Relaxed structures from a DFT study of these cases:
- Ge on W's site in WSi2 (I4/mmm)
- Ge on Si's site in WSi2 (I4/mmm)

They can include metastable forms and reference structures, such as a clean host or a free molecule. Learned potentials proposed many of the starting structures, and made any amorphous part.

A periodic cell (GeSi150W74), relaxed in r2SCAN:
225
Lattice="-16.0581 0 0 0 16.0581 0 8.029 8.029 -11.7061" pbc="T T T"
Si -3.2 9.649 -10.412
Si 0 9.639 -10.418
Si 3.2 9.649 -10.412
Si -6.349 9.709 -10.414
Si 6.349 9.709 -10.414
Si -6.409 12.859 -10.412
Si -3.197 12.861 -10.415
Si 0 12.851 -10.417
Si 3.197 12.861 -10.415
Si 6.409 12.859 -10.412
Si -6.419 16.058 -10.418
Si -3.207 16.058 -10.417
Si 0 16.058 -10.415
Si 3.207 16.058 -10.417
Si 6.419 16.058 -10.418
Si -6.409 19.258 -10.412
Si -3.197 19.255 -10.415
Si 0 19.265 -10.417
Si 3.197 19.255 -10.415
Si 6.409 19.258 -10.412
Si -6.349 22.407 -10.414
Si 6.349 22.407 -10.414
Si -3.2 22.467 -10.412
Si 0 22.477 -10.418
Si 3.2 22.467 -10.412
Si -4.808 8.029 -9.096
Si -1.604 8.029 -9.091
Si 1.604 8.029 -9.091
Si 4.808 8.029 -9.096
Si -1.601 11.245 -9.091
Si 1.601 11.245 -9.091
Si -8.029 11.25 -9.096
Si -4.804 11.254 -9.087
Si 4.804 11.254 -9.087
Si -8.029 14.454 -9.091
Si -4.813 14.457 -9.091
Si -1.603 14.455 -9.089
Si 1.603 14.455 -9.089
Si 4.813 14.457 -9.091
Si -8.029 17.662 -9.091
Si -4.813 17.659 -9.091
Si -1.603 17.661 -9.089
Si 1.603 17.661 -9.089
Si 4.813 17.659 -9.091
Si -8.029 20.866 -9.096
Si -4.804 20.862 -9.087
Si -1.601 20.871 -9.091
Si 1.601 20.871 -9.091
Si 4.804 20.862 -9.087
Si -8.029 8.029 -9.033
W -9.638 6.42 -7.82
W -6.42 6.42 -7.82
W -3.209 6.42 -7.803
W 0 6.423 -7.805
W 3.209 6.42 -7.803
W -9.638 9.638 -7.82
W -6.42 9.638 -7.82
W -3.209 9.638 -7.803
W 0 9.635 -7.805
W 3.209 9.638 -7.803
W -9.638 12.849 -7.803
W -6.42 12.849 -7.803
W -3.209 12.849 -7.801
W 0 12.849 -7.8
W 3.209 12.849 -7.801
W -9.635 16.058 -7.805
W -6.423 16.058 -7.805
W -3.209 16.058 -7.8
W 0 16.058 -7.792
W 3.209 16.058 -7.8
W -9.638 19.267 -7.803
W -6.42 19.267 -7.803
W -3.209 19.267 -7.801
W 0 19.267 -7.8
W 3.209 19.267 -7.801
Si -11.242 4.816 -6.513
Si -8.029 4.81 -6.515
Si -4.816 4.816 -6.513
Si -1.605 4.818 -6.515
Si 1.605 4.818 -6.515
Si -11.248 8.029 -6.515
Si -8.029 8.029 -6.514
Si -4.81 8.029 -6.515
Si -1.604 8.029 -6.514
Si 1.604 8.029 -6.514
Si -11.242 11.242 -6.513
Si -8.029 11.248 -6.515
Si -4.816 11.242 -6.513
Si -1.605 11.24 -6.515
Si 1.605 11.24 -6.515
Si -11.24 14.453 -6.515
Si -8.029 14.454 -6.514
Si -4.818 14.453 -6.515
Si -1.608 14.45 -6.51
Si 1.608 14.45 -6.51
Si -11.24 17.663 -6.515
Si -8.029 17.663 -6.514
Si -4.818 17.663 -6.515
Si -1.608 17.666 -6.51
Si 1.608 17.666 -6.51
Si -9.637 6.421 -5.196
Si -6.421 6.421 -5.196
Si -3.211 6.424 -5.191
Si 0 6.425 -5.192
Si 3.211 6.424 -5.191
Si -9.637 9.637 -5.196
Si -6.421 9.637 -5.196
Si -3.211 9.634 -5.191
Si 0 9.634 -5.192
Si 3.211 9.634 -5.191
Si -9.634 12.847 -5.191
Si -6.424 12.847 -5.191
Si -3.213 12.845 -5.193
Si 0 12.839 -5.191
Si 3.213 12.845 -5.193
Si -9.634 16.058 -5.192
Si -6.425 16.058 -5.192
Si -3.219 16.058 -5.191
Si 0 16.058 -5.192
Si 3.219 16.058 -5.191
Si -9.634 19.269 -5.191
Si -6.424 19.269 -5.191
Si -3.213 19.271 -5.193
Si 0 19.277 -5.191
Si 3.213 19.271 -5.193
W -11.238 4.82 -3.905
W -8.029 4.82 -3.906
W -4.82 4.82 -3.905
W -1.609 4.82 -3.903
W 1.609 4.82 -3.903
W -11.238 8.029 -3.906
W -8.029 8.029 -3.914
W -4.82 8.029 -3.906
W -1.606 8.029 -3.901
W 1.606 8.029 -3.901
W -11.238 11.238 -3.905
W -8.029 11.238 -3.906
W -4.82 11.238 -3.905
W -1.609 11.238 -3.903
W 1.609 11.238 -3.903
W -11.238 14.45 -3.903
W -4.82 14.45 -3.903
W -1.609 14.449 -3.886
W 1.609 14.449 -3.886
W -8.029 14.453 -3.901
W -11.238 17.667 -3.903
W -8.029 17.664 -3.901
W -4.82 17.667 -3.903
W -1.609 17.667 -3.886
W 1.609 17.667 -3.886
Si 0 16.058 -2.673
Si -12.833 3.225 -2.619
Si -9.63 3.216 -2.615
Si -6.428 3.216 -2.615
Si -3.225 3.225 -2.619
Si 0 3.221 -2.61
Si -12.842 6.428 -2.615
Si -9.632 6.426 -2.617
Si -6.426 6.426 -2.617
Si -3.216 6.428 -2.615
Si 0 6.425 -2.616
Si -12.842 9.63 -2.615
Si -9.632 9.632 -2.617
Si -6.426 9.632 -2.617
Si -3.216 9.63 -2.615
Si 0 9.633 -2.616
Si -12.833 12.833 -2.619
Si -9.63 12.842 -2.615
Si -6.428 12.842 -2.615
Si -3.225 12.833 -2.619
Si 0 12.837 -2.61
Si -12.837 16.058 -2.61
Si -9.633 16.058 -2.616
Si -6.425 16.058 -2.616
Si -3.221 16.058 -2.61
Si -11.229 1.62 -1.294
Si -8.029 1.61 -1.288
Si -4.829 1.62 -1.294
Si -14.378 1.68 -1.292
Si -1.68 1.68 -1.292
Si -14.438 4.829 -1.294
Si -11.226 4.832 -1.291
Si -8.029 4.822 -1.289
Si -4.832 4.832 -1.291
Si -1.62 4.829 -1.294
Si -14.448 8.029 -1.288
Si -11.236 8.029 -1.289
Si -8.029 8.029 -1.292
Si -4.822 8.029 -1.289
Si -1.61 8.029 -1.288
Si -14.438 11.229 -1.294
Si -11.226 11.226 -1.291
Si -8.029 11.236 -1.289
Si -4.832 11.226 -1.291
Si -1.62 11.229 -1.294
Si -14.378 14.378 -1.292
Si -11.229 14.438 -1.294
Si -8.029 14.448 -1.288
Si -4.829 14.438 -1.294
Si -1.68 14.378 -1.292
W -12.851 0 0
W -9.653 0 0
W -6.405 0 0
W -3.207 0 0
Ge 0 0 0
W -12.822 3.236 0
W -9.631 3.215 0
W -6.427 3.215 0
W -3.236 3.236 0
W 0 3.207 0
W -12.843 6.427 0
W -9.631 6.427 0
W -6.427 6.427 0
W -3.215 6.427 0
W 0 6.405 0
W -12.843 9.631 0
W -9.631 9.631 0
W -6.427 9.631 0
W -3.215 9.631 0
W 0 9.653 0
W -12.822 12.822 0
W -9.631 12.843 0
W -6.427 12.843 0
W -3.236 12.822 0
W 0 12.851 0

A periodic cell (GeSi149W75), relaxed in r2SCAN:
225
Lattice="-16.0581 0 0 0 16.0581 0 8.029 8.029 -11.7061" pbc="T T T"
W -8.017 8.042 -11.696
W 4.805 8.042 -11.696
W -8.017 20.863 -11.696
W 4.805 20.863 -11.696
Si -6.422 9.637 -10.414
Si -3.211 9.635 -10.417
Si 0 9.635 -10.417
Si 3.21 9.637 -10.414
Si 6.423 9.637 -10.415
Si -6.423 12.847 -10.417
Si -3.211 12.847 -10.417
Si 0 12.847 -10.417
Si 3.211 12.847 -10.417
Si 6.423 12.847 -10.417
Si -6.423 16.058 -10.417
Si -3.211 16.058 -10.417
Si 0 16.058 -10.417
Si 3.211 16.058 -10.417
Si 6.423 16.058 -10.417
Si -6.422 19.268 -10.414
Si -3.211 19.27 -10.417
Si 0 19.27 -10.417
Si 3.21 19.268 -10.414
Si 6.423 19.268 -10.415
Si -6.421 22.481 -10.415
Si -3.211 22.481 -10.417
Si 0 22.481 -10.417
Si 3.21 22.481 -10.415
Si 6.423 22.481 -10.399
Si -8.027 8.032 -9.091
Si -4.817 8.029 -9.093
Si -1.606 8.029 -9.093
Si 1.605 8.029 -9.093
Si 4.815 8.032 -9.091
Si -8.029 11.241 -9.093
Si -4.817 11.241 -9.093
Si -1.606 11.241 -9.094
Si 1.605 11.241 -9.093
Si 4.817 11.241 -9.093
Si -8.029 14.452 -9.093
Si -4.817 14.452 -9.094
Si -1.606 14.452 -9.094
Si 1.606 14.452 -9.094
Si 4.817 14.452 -9.093
Si -8.029 17.663 -9.093
Si -4.817 17.663 -9.093
Si -1.606 17.664 -9.094
Si 1.605 17.663 -9.093
Si 4.817 17.663 -9.093
Si -8.027 20.873 -9.091
Si -4.817 20.875 -9.093
Si -1.606 20.876 -9.093
Si 1.605 20.875 -9.093
Si 4.815 20.873 -9.091
W -9.635 6.423 -7.802
W -6.422 6.423 -7.803
W -3.211 6.423 -7.804
W 0 6.423 -7.804
W 3.211 6.423 -7.803
W -9.635 9.636 -7.803
W -6.422 9.636 -7.803
W -3.211 9.635 -7.804
W 0 9.635 -7.804
W 3.211 9.636 -7.803
W -9.635 12.847 -7.804
W -6.423 12.847 -7.804
W -3.212 12.846 -7.806
W 0.001 12.846 -7.806
W 3.212 12.847 -7.804
W -9.635 16.058 -7.804
W -6.423 16.058 -7.804
W -3.212 16.059 -7.806
W 0.001 16.059 -7.806
W 3.212 16.058 -7.804
W -9.635 19.269 -7.803
W -6.422 19.269 -7.803
W -3.211 19.27 -7.804
W 0 19.27 -7.804
W 3.211 19.269 -7.803
Si -11.241 4.817 -6.515
Si -8.029 4.817 -6.515
Si -4.817 4.817 -6.515
Si -1.606 4.818 -6.515
Si 1.606 4.817 -6.515
Si -11.241 8.029 -6.515
Si -8.029 8.029 -6.515
Si -4.817 8.029 -6.515
Si -1.606 8.029 -6.515
Si 1.606 8.029 -6.515
Si -11.241 11.241 -6.515
Si -8.029 11.241 -6.515
Si -4.818 11.24 -6.516
Si -1.606 11.24 -6.516
Si 1.606 11.24 -6.516
Si -11.24 14.452 -6.515
Si -8.029 14.452 -6.515
Si -4.818 14.452 -6.516
Si -1.606 14.452 -6.519
Si 1.607 14.452 -6.516
Si -11.241 17.664 -6.515
Si -8.029 17.664 -6.515
Si -4.818 17.664 -6.516
Si -1.606 17.665 -6.516
Si 1.606 17.664 -6.516
Si -9.635 6.423 -5.19
Si -6.423 6.423 -5.191
Si -3.212 6.423 -5.191
Si 0 6.423 -5.191
Si 3.212 6.423 -5.191
Si -9.635 9.635 -5.191
Si -6.425 9.633 -5.192
Si -3.212 9.634 -5.192
Si 0.001 9.634 -5.192
Si 3.214 9.633 -5.192
Si -9.635 12.846 -5.191
Si -6.424 12.846 -5.192
Si -3.211 12.847 -5.196
Si -0.001 12.847 -5.196
Si 3.213 12.846 -5.192
Si -9.635 16.058 -5.191
Si -6.424 16.059 -5.192
Si -3.211 16.057 -5.196
Si -0.001 16.057 -5.196
Si 3.213 16.059 -5.192
Si -9.635 19.27 -5.191
Si -6.425 19.272 -5.192
Si -3.212 19.271 -5.192
Si 0.001 19.271 -5.192
Si 3.214 19.272 -5.192
W -11.24 4.818 -3.902
W -8.029 4.818 -3.902
W -4.818 4.818 -3.902
W -1.606 4.817 -3.902
W 1.606 4.818 -3.902
W -11.24 8.029 -3.902
W -8.029 8.029 -3.902
W -4.818 8.029 -3.902
W -1.606 8.029 -3.902
W 1.606 8.029 -3.902
W -11.24 11.24 -3.902
W -8.029 11.24 -3.902
W -4.82 11.238 -3.904
W -1.606 11.24 -3.902
W 1.609 11.238 -3.904
W -11.241 14.452 -3.902
W -8.029 14.452 -3.902
W -4.818 14.452 -3.902
W -1.606 14.452 -3.928
W 1.606 14.452 -3.902
W -11.24 17.664 -3.902
W -8.029 17.664 -3.902
W -4.82 17.667 -3.904
W -1.606 17.664 -3.902
W 1.609 17.667 -3.904
Si -12.845 3.213 -2.613
Si -9.635 3.212 -2.613
Si -6.424 3.213 -2.613
Si -3.212 3.213 -2.613
Si 0 3.213 -2.613
Si -12.846 6.423 -2.613
Si -9.635 6.423 -2.613
Si -6.423 6.423 -2.613
Si -3.212 6.423 -2.613
Si 0 6.423 -2.613
Si -12.845 9.634 -2.613
Si -9.635 9.635 -2.613
Si -6.424 9.634 -2.613
Si -3.212 9.633 -2.613
Si 0 9.633 -2.613
Si -12.845 12.847 -2.613
Si -9.635 12.846 -2.613
Si -6.425 12.847 -2.613
Si -3.231 12.827 -2.625
Si 0.019 12.827 -2.625
Si -12.845 16.058 -2.613
Si -9.635 16.058 -2.613
Si -6.425 16.058 -2.613
Si -3.231 16.078 -2.625
Si 0.019 16.078 -2.625
Si -14.448 1.61 -1.287
Si -11.24 1.606 -1.289
Si -8.03 1.606 -1.289
Si -4.822 1.61 -1.287
Si -1.606 1.607 -1.286
Si -14.452 4.818 -1.289
Si -11.24 4.818 -1.289
Si -8.029 4.818 -1.289
Si -4.818 4.818 -1.289
Si -1.606 4.818 -1.289
Si -14.452 8.028 -1.289
Si -11.24 8.029 -1.289
Si -8.029 8.029 -1.289
Si -4.818 8.028 -1.289
Si -1.606 8.029 -1.289
Si -14.448 11.236 -1.287
Si -11.24 11.24 -1.289
Si -8.03 11.24 -1.289
Si -4.822 11.236 -1.287
Si -1.606 11.24 -1.286
Si -14.451 14.452 -1.286
Si -11.24 14.452 -1.289
Si -8.029 14.452 -1.289
Si -4.818 14.452 -1.286
Ge -1.606 14.452 -1.304
W -12.844 0 0
W -9.635 0 0
W -6.425 0 0
W -12.846 3.213 0
W -9.635 3.212 0
W -6.424 3.213 0
W -3.212 3.214 0
W 0 3.214 0
W -12.846 6.423 0
W -9.635 6.423 0
W -6.423 6.423 0
W -3.212 6.423 0
W 0 6.423 0
W -12.846 9.634 0
W -9.635 9.635 0
W -6.424 9.634 0
W -3.212 9.633 0
W 0 9.633 0
W -12.844 12.846 0
W -9.635 12.846 0
W -6.425 12.846 0
